Relaxed point defects in VTl3Se4 (I-43m)

Each is one defect in a periodic cell, named by the atoms that it adds and removes. Nearby atoms may have rearranged, and its site needn't be the most stable one. Unless it was free, the lattice is the bulk crystal's, which may come from another functional.

One Se vacancy (Se31Tl24V8, net moment 2 μB), relaxed in r2SCAN+rVV10:
63
Lattice="7.7282 7.7282 -7.7282 7.7282 7.7282 7.7282 7.7282 -7.7282 7.7282" pbc="T T T"
Se 6.36 6.36 -6.299
V 3.832 3.832 -3.83
Tl 7.982 7.982 -3.833
Se 5.207 5.207 -2.63
Se 10.288 10.288 -2.537
Se 2.577 2.577 -2.403
Se 9.082 6.441 -1.39
Se 6.338 1.353 -1.287
Tl 11.703 3.655 -0.062
Tl 7.861 3.852 -0.085
V 7.725 7.725 -0.072
Tl 4.061 4.061 -0.002
Tl 11.581 7.643 0.133
Tl 11.581 11.581 0.073
Tl 3.895 0.254 0.254
Se 6.391 6.391 1.201
Se 9.057 1.266 1.266
Se 8.994 8.994 1.328
Se 6.338 -1.287 1.353
Se 14.169 6.338 1.353
Se 10.313 5.1 2.464
Se 2.577 -2.403 2.577
Se 5.191 2.56 2.56
Se 13.053 2.577 2.577
Se 12.828 10.192 2.584
Tl 11.703 -0.062 3.655
Tl 15.394 11.703 3.655
V 3.832 -3.83 3.832
V 11.627 3.832 3.832
Tl 7.861 -0.085 3.852
V 3.877 3.877 3.877
Tl 7.802 3.853 3.853
Tl 7.609 7.609 3.886
Tl 15.371 7.861 3.852
Tl 11.383 7.666 3.975
Tl 4.061 -0.002 4.061
Tl 15.454 4.061 4.061
Se 10.313 2.464 5.1
Se 17.92 10.313 5.1
Se 5.207 -2.63 5.207
Se 5.195 5.195 5.195
Se 12.826 5.207 5.207
Se 14.169 1.353 6.338
Se 6.36 -6.299 6.36
Se 9.082 -1.39 6.441
Se 6.391 1.201 6.391
Se 9.157 6.36 6.36
Se 16.657 6.391 6.391
Tl 11.581 0.133 7.643
Tl 7.609 3.886 7.609
V 7.589 7.589 7.589
Tl 19.343 7.609 7.609
V 7.725 -0.072 7.725
Tl 11.383 3.975 7.666
V 15.385 7.725 7.725
Tl 15.371 3.852 7.861
Tl 7.982 -3.833 7.982
Se 8.994 1.328 8.994
Se 12.828 2.584 10.192
Se 10.288 -2.537 10.288
Se 17.92 5.1 10.313
Tl 11.581 0.073 11.581
Tl 15.394 3.655 11.703
